Relaxed point defects in CaSn3Te4 (I-43m)

Each is one defect in a periodic cell, named by the atoms that it adds and removes. Nearby atoms may have rearranged, and its site needn't be the most stable one. Unless it was free, the lattice is the bulk crystal's, which may come from another functional.

One Ca vacancy (Ca7Sn24Te32), relaxed in r2SCAN:
63
Lattice="0 0 -12.7855 0 12.7855 0 12.7855 12.7855 -12.7855" pbc="T T T"
Sn 11.273 17.497 -24.016
Te 11.218 20.811 -23.992
Ca 11.242 24.026 -23.992
Sn 11.276 14.338 -20.856
Te 11.23 11.229 -20.786
Te 11.176 17.615 -20.742
Sn 11.232 20.728 -20.741
Ca 7.97 7.972 -17.601
Te 7.966 11.18 -17.605
Sn 11.261 11.264 -17.598
Sn 7.951 14.366 -17.62
Te 7.994 17.569 -17.577
Sn 11.231 17.619 -17.627
Te 11.178 20.75 -17.607
Te 11.218 14.364 -17.547
Te 4.829 4.829 -14.395
Te 1.579 8.025 -14.353
Te 7.964 7.964 -14.393
Te 11.182 11.183 -14.389
Te 8.024 14.364 -14.353
Sn 1.555 4.711 -14.298
Sn 4.83 7.943 -14.339
Ca 1.579 11.241 -14.329
Te 4.785 11.229 -14.341
Sn 7.973 11.264 -14.31
Sn 4.715 14.338 -14.296
Ca 11.242 14.365 -14.329
Sn 7.944 17.619 -14.34
Te 11.229 17.57 -14.342
Sn 11.264 20.756 -14.307
Te 1.581 4.805 -11.204
Sn 4.776 4.779 -11.212
Sn 1.547 7.95 -11.238
Te 4.819 7.956 -11.185
Sn 7.951 7.953 -11.207
Te 1.633 11.127 -11.152
Te 8.025 11.217 -11.205
Sn 4.715 11.276 -11.232
Sn 7.949 14.335 -11.238
Te 4.807 14.365 -11.203
Te 11.127 14.418 -11.152
Te 7.958 17.603 -11.185
Sn 1.554 11.276 -8.07
Sn 1.574 4.779 -8.009
Te 4.778 4.778 -8.007
Te 1.601 7.956 -7.967
Ca 4.81 7.966 -7.976
Te 7.995 7.996 -8.003
Te 4.83 11.176 -7.955
Sn 7.944 11.233 -7.957
Te 1.582 14.365 -7.979
Sn 4.781 14.358 -8.005
Te 7.959 14.387 -7.966
Ca 7.967 17.597 -7.976
Sn 1.547 1.549 -4.837
Te 1.6 4.818 -4.827
Ca 4.809 4.811 -4.819
Sn 1.579 7.953 -4.835
Te 4.782 7.996 -4.791
Te 1.58 11.217 -4.761
Sn 4.828 11.233 -4.842
Te 4.819 14.387 -4.827
Te 1.633 1.633 -1.659
